Crystal record: Hg4MnSe4Te (I-4)

This crystal was modelled from Cd4MnSe4Te (I-4; itself a constructed crystal) by replacing Cd by Mg, then replacing Mg by Hg.

Method
The geometry is from PBEsol (VASP, 500 eV cutoff) under symmetry constraints. Values from the machine-learned potential PET-OMat-S follow a separate relaxation.

Computing times, on virtual CPUs of a shared AMD EPYC server
Method | k-points | One run
PBEsol (VASP) | 7×7×7 | not given
r2SCAN (our DFT code) | 7×7×7 | 2.4 min on 2 CPUs
HSE06 (our DFT code) | 7×7×7 | 2.2 min on 16 CPUs
PET-OMat-S | n/a | under 1 s on 1 CPU
PBEsol+DMFT (w2dynamics) | 6×6×6 | not given
One run is the wall time to compute the 10-atom cell from scratch, at fixed geometry with those k-points, plus any analysis of its bands, orbitals and charges, which differs between methods. DMFT's k-points and times are for primitive cells, which can have fewer atoms, and one run covers its bands and all the iterations of its loop.

The formation energy's elemental references include antiferromagnetic fcc Mn. The anisotropy is the energy with the spins across an axis, as a mean over such directions, less that with them along it. Here that axis is the crystal's main axis of symmetry. It is the spin-orbit part alone, with no dipolar or shape energy, for a perfectly ordered crystal at 0 K, from the magnetic force theorem on a finer k-mesh than the one listed (in the first method, 12×12×12). In tests on 17 metals, PBEsol gave the measured sign for 16, but came within a factor of two for only 10. A semiconductor whose gap it closes can get the wrong sign, as MnTe did. Bulk Hg4MnSe4Te was computed with parallel spins. At its relaxed geometry under PBEsol, one antiparallel start ends within 15 meV per magnetic atom, so the true order is left open. A review of the runs doubts the band gap from PBEsol+DMFT (w2dynamics), as the run may have ended in a false, metastable or unconverged electronic or spin state.

Structure
The crystal is tetragonal (I-4). Its primitive cell in POSCAR format:
Hg4MnSe4Te
1.0
-4.8457 4.8457 3.0664
4.8457 -4.8457 3.0664
4.8457 4.8457 -3.0664
Mn Se Hg Te
1 4 4 1
Direct
0 0 0
0.331 0.0498 0.9087
0.5777 0.669 0.7188
0.1411 0.4223 0.0913
0.9502 0.8589 0.2812
0.587 0.7739 0.3958
0.8088 0.413 0.1869
0.3781 0.1912 0.6042
0.2261 0.6219 0.8131
0.75 0.25 0.5

Properties
Property | PBEsol | PET-OMat-S
Formation energy (eV/atom) | −0.194 | −0.230
Spin moment per atom (μB) | 0.50 | n/a
Volume per atom (Å³) | 28.80 | 30.65
Magnetocrystalline anisotropy (positive for an easy axis), in meV/atom | −0.004 | n/a

It has no band gap in PBEsol. The hybrid HSE06 in our DFT code disagrees on the formation energy, giving −0.446 eV/atom. r2SCAN in our DFT code disagrees on the formation energy, giving −0.370 eV/atom. Dynamical mean-field theory (PBEsol+DMFT in w2dynamics; U = 6 eV and J = 0.76 eV on Mn d; a static U of 3 eV on Se p and 2 eV on Te p) describes the paramagnet at 600 K. Such results depend on U and J, and some true Mott insulators stay metals. The paramagnet is a semimetal, or has a gap too narrow to survive at this temperature. It has unscreened d moments of up to 4.8 μB.

Stability
At 0 K, PBEsol in our DFT code finds no imaginary vibration at the zone centre.